Relaxed structures: Pt(111) on BaF2(110) (fluorite structure)

The metal film is strained to fit the substrate, and the learned potential PET-MAD placed it. DFT then relaxed the substrate's upper half and the film's two nearest planes, with the rest of the film rigid.

The substrate's slab alone (16 Ba and 32 F atoms), relaxed in r2SCAN+rVV10:
48
Lattice="4.3568 6.1615 0 -13.0705 6.1615 0 0 0 27.3917" pbc="T T F"
Ba -0.001 0 5.547
F -2.178 1.425 5.513
F -6.533 4.732 5.5
F -2.176 4.732 5.5
F 2.181 4.732 5.5
Ba -8.714 6.162 5.547
Ba -4.357 6.162 5.547
Ba -0.001 6.162 5.547
F -10.891 7.587 5.513
F -6.535 7.587 5.513
F -2.178 7.587 5.513
F -6.533 10.894 5.5
F 0 1.54 7.596
Ba -6.535 3.081 7.596
Ba -2.178 3.081 7.596
Ba 2.178 3.081 7.596
F -8.714 4.621 7.596
F -4.357 4.621 7.596
F 0 4.621 7.596
F -8.714 7.702 7.596
F -4.357 7.702 7.596
F 0 7.702 7.596
Ba -6.535 9.242 7.596
F -8.714 10.783 7.596
F -2.177 1.546 9.793
F -6.533 4.618 9.793
F -2.176 4.618 9.793
F 2.18 4.618 9.793
F -10.89 7.707 9.793
F -6.533 7.707 9.793
F -2.177 7.707 9.793
F -6.533 10.78 9.793
Ba 0.002 0.001 9.851
Ba -8.712 6.162 9.851
Ba -4.355 6.162 9.851
Ba 0.002 6.162 9.851
Ba -6.533 3.082 11.842
Ba -2.176 3.082 11.842
Ba 2.181 3.082 11.842
Ba -6.533 9.244 11.842
F 0.003 1.646 11.905
F -8.711 4.519 11.905
F -4.354 4.519 11.905
F 0.003 4.519 11.905
F -8.711 7.807 11.905
F -4.354 7.807 11.905
F 0.003 7.807 11.905
F -8.711 10.68 11.905

The strained film alone (64 Pt atoms), relaxed in r2SCAN+rVV10:
64
Lattice="4.3568 6.1615 0 -13.0705 6.1615 0 0 0 27.3917" pbc="T T F"
Pt -2.758 1.96 14.185
Pt -0.035 2.73 14.185
Pt -4.664 3.886 14.185
Pt -1.941 4.656 14.185
Pt -9.293 5.041 14.185
Pt 0.782 5.426 14.185
Pt -6.57 5.811 14.185
Pt 3.505 6.196 14.185
Pt -3.847 6.581 14.185
Pt -11.199 6.966 14.185
Pt -1.124 7.351 14.185
Pt -8.476 7.736 14.185
Pt -5.753 8.507 14.185
Pt -3.03 9.277 14.185
Pt -10.382 9.662 14.185
Pt -7.659 10.432 14.185
Pt 0.305 1.165 16.449
Pt -4.324 2.32 16.449
Pt -1.601 3.091 16.449
Pt 1.122 3.861 16.449
Pt -6.231 4.246 16.449
Pt -3.508 5.016 16.449
Pt -10.86 5.401 16.449
Pt -0.784 5.786 16.449
Pt -8.137 6.171 16.449
Pt 1.939 6.556 16.449
Pt -5.414 6.941 16.449
Pt -2.691 7.712 16.449
Pt -10.043 8.097 16.449
Pt -7.32 8.867 16.449
Pt -4.597 9.637 16.449
Pt -9.226 10.792 16.449
Pt -1.245 1.535 18.68
Pt 1.478 2.305 18.68
Pt -3.151 3.46 18.68
Pt -0.428 4.23 18.68
Pt -7.78 4.615 18.68
Pt 2.295 5 18.68
Pt -5.057 5.386 18.68
Pt -2.334 6.156 18.68
Pt -9.686 6.541 18.68
Pt 0.389 6.926 18.68
Pt -6.963 7.311 18.68
Pt -4.24 8.081 18.68
Pt -1.517 8.851 18.68
Pt -8.869 9.236 18.68
Pt -6.146 10.007 18.68
Pt -8.052 11.932 18.68
Pt -2.788 1.92 20.947
Pt -0.065 2.69 20.947
Pt -4.694 3.845 20.947
Pt -1.971 4.615 20.947
Pt -9.323 5 20.947
Pt 0.752 5.385 20.947
Pt -6.6 5.771 20.947
Pt 3.475 6.156 20.947
Pt -3.877 6.541 20.947
Pt -11.229 6.926 20.947
Pt -1.154 7.311 20.947
Pt -8.506 7.696 20.947
Pt -5.783 8.466 20.947
Pt -3.06 9.236 20.947
Pt -10.412 9.621 20.947
Pt -7.689 10.392 20.947
